Relaxed structures: P21/m HfTe3(001) on P21/c HfO2(111)

2 cells of HfTe3(001) on 1 of HfO2(111), with [110] along [1-10]; the film is strained by +4.6% and +0.3% in the plane and −0.7% along its normal. The learned potential PET-MAD placed the film on the substrate, for up to three pairs of terminations. DFT then relaxed up to 6 Å on each side of the interface, with the rest of the substrate held and the rest of the film rigid, and the same atoms of each slab alone.

The interface (36 Hf, 56 O and 24 Te atoms), relaxed in r2SCAN+rVV10:
116
Lattice="7.2577 0 0 -3.0792 6.7073 0 0 0 51.2" pbc="T T F"
O 6.05 1.411 6.628
O 3.15 2.099 6.887
O -2.011 6.27 6.939
O 1.466 5.434 7.143
Hf 2.819 0.131 7.637
Hf 3.311 6.417 7.568
Hf 5.031 2.633 7.818
Hf 1.735 3.395 7.9
O 3.644 4.27 8.224
O -0.323 3.401 8.273
O 4.726 0.867 8.751
O 1.789 1.541 8.878
O -0.544 5.865 9.407
O 3.813 6.518 9.605
O 1.659 4.09 9.828
O 5.049 3.1 10.025
Hf -0.353 4.079 10.343
Hf 3.553 4.56 10.464
Hf 1.497 0.549 10.62
Hf 5.364 1.019 10.738
O -0.002 1.998 11.062
O 3.383 0.969 11.255
O -1.891 5.281 11.465
O 2.544 5.975 11.721
O 3.06 3.529 12.175
O 0.246 4.245 12.434
O 5.3 1.898 12.664
O 1.431 0.823 12.844
Hf 3.329 1.791 13.205
Hf -0.057 2.284 13.29
Hf 2.095 4.954 13.438
Hf -1.291 5.447 13.523
O 0.607 6.415 13.885
O 3.996 5.34 14.064
O 1.792 2.993 14.294
O -1.022 3.709 14.553
O -0.514 1.234 14.986
O 3.93 1.95 15.245
O -1.353 6.31 15.474
O 2.035 5.235 15.654
Hf 3.934 6.203 16.016
Hf 0.547 6.696 16.101
Hf 5.778 2.659 16.249
Hf 2.392 3.152 16.333
O 4.29 4.12 16.695
O 0.421 3.045 16.875
O 5.475 0.698 17.104
O 2.662 1.414 17.363
O 0.09 5.646 17.797
O -2.724 6.363 18.056
O 2.33 4.016 18.285
O 5.719 2.941 18.465
Hf 0.359 3.908 18.827
Hf 4.231 4.401 18.911
Hf 2.204 0.365 19.059
Hf 6.075 0.858 19.144
O 0.716 1.826 19.506
O 4.105 0.751 19.686
O -1.178 5.11 19.915
O 3.266 5.827 20.174
O 3.773 3.377 20.62
O 0.963 4.086 20.875
O 6.016 1.703 21.087
O 2.148 0.649 21.282
Hf 4.04 1.633 21.614
Hf 0.648 2.104 21.721
Hf 2.775 4.796 21.882
Hf -0.575 5.286 21.993
O 1.289 6.259 22.331
O 4.676 5.257 22.504
O 2.512 2.832 22.738
O -0.374 3.509 22.937
O 0.32 1.095 23.431
O 4.662 1.783 23.603
O 2.687 5.067 24.117
O -0.614 6.006 24.064
Hf -2.658 5.965 24.432
Hf 1.297 6.706 24.544
Hf -0.683 2.521 24.693
Hf 3.045 2.957 24.771
O 4.922 3.94 25.136
O 6.252 0.523 25.421
O 1.089 3.042 25.355
O 3.413 1.278 25.751
Te 0.86 5.544 27.999
Te 1.122 0.655 28.067
Te 6.021 2.22 28.109
Te 3.214 4.004 28.065
Hf 1.003 3.101 29.72
Hf 3.072 6.472 29.709
Te 3.56 1.44 30.803
Te -1.608 4.802 30.804
Te -0.06 1.434 31.89
Te 2.028 4.793 31.882
Hf 4.589 3.127 32.964
Hf -0.579 6.48 32.964
Te 4.735 0.652 34.601
Te -0.433 4.006 34.601
Te 2.406 2.224 34.675
Te 4.496 5.578 34.675
Te -0.144 1.468 37.997
Te 1.945 4.822 37.997
Te 4.791 3.016 38.096
Te -0.377 6.37 38.096
Hf 4.941 0.541 39.727
Hf -0.227 3.895 39.727
Te 2.328 2.245 40.803
Te 4.417 5.598 40.803
Te 5.972 2.226 41.889
Te 0.803 5.579 41.889
Hf 1.26 0.58 42.953
Hf 3.35 3.933 42.953
Te 3.492 1.509 44.633
Te -1.677 4.863 44.633
Te 1.156 2.986 44.675
Te 3.245 6.34 44.675

The strained slab of P21/m HfTe3(001) alone (8 Hf and 24 Te atoms), relaxed in r2SCAN+rVV10:
32
Lattice="7.2577 0 0 -3.0792 6.7073 0 0 0 30.24" pbc="T T F"
Te 1.129 0.736 6.803
Te 6.035 2.201 6.835
Te 3.218 4.089 6.803
Te 0.866 5.555 6.835
Hf 1.01 3.137 8.504
Hf 3.1 6.491 8.503
Te 3.571 1.476 9.57
Te -1.598 4.83 9.57
Te -0.044 1.466 10.66
Te 2.046 4.821 10.66
Hf 4.598 3.16 11.738
Hf -0.57 6.514 11.738
Te 4.745 0.686 13.375
Te 2.416 2.258 13.449
Te -0.424 4.039 13.375
Te 4.505 5.611 13.449
Te -0.135 1.502 16.771
Te 1.955 4.855 16.771
Te 4.8 3.05 16.87
Te -0.368 6.403 16.87
Hf 4.95 0.575 18.501
Hf -0.218 3.928 18.501
Te 2.337 2.279 19.577
Te 4.426 5.632 19.577
Te 5.981 2.259 20.663
Te 0.812 5.613 20.663
Hf 1.27 0.613 21.727
Hf 3.359 3.967 21.727
Te 3.501 1.543 23.407
Te 1.166 3.02 23.449
Te -1.667 4.896 23.407
Te 3.255 6.373 23.449
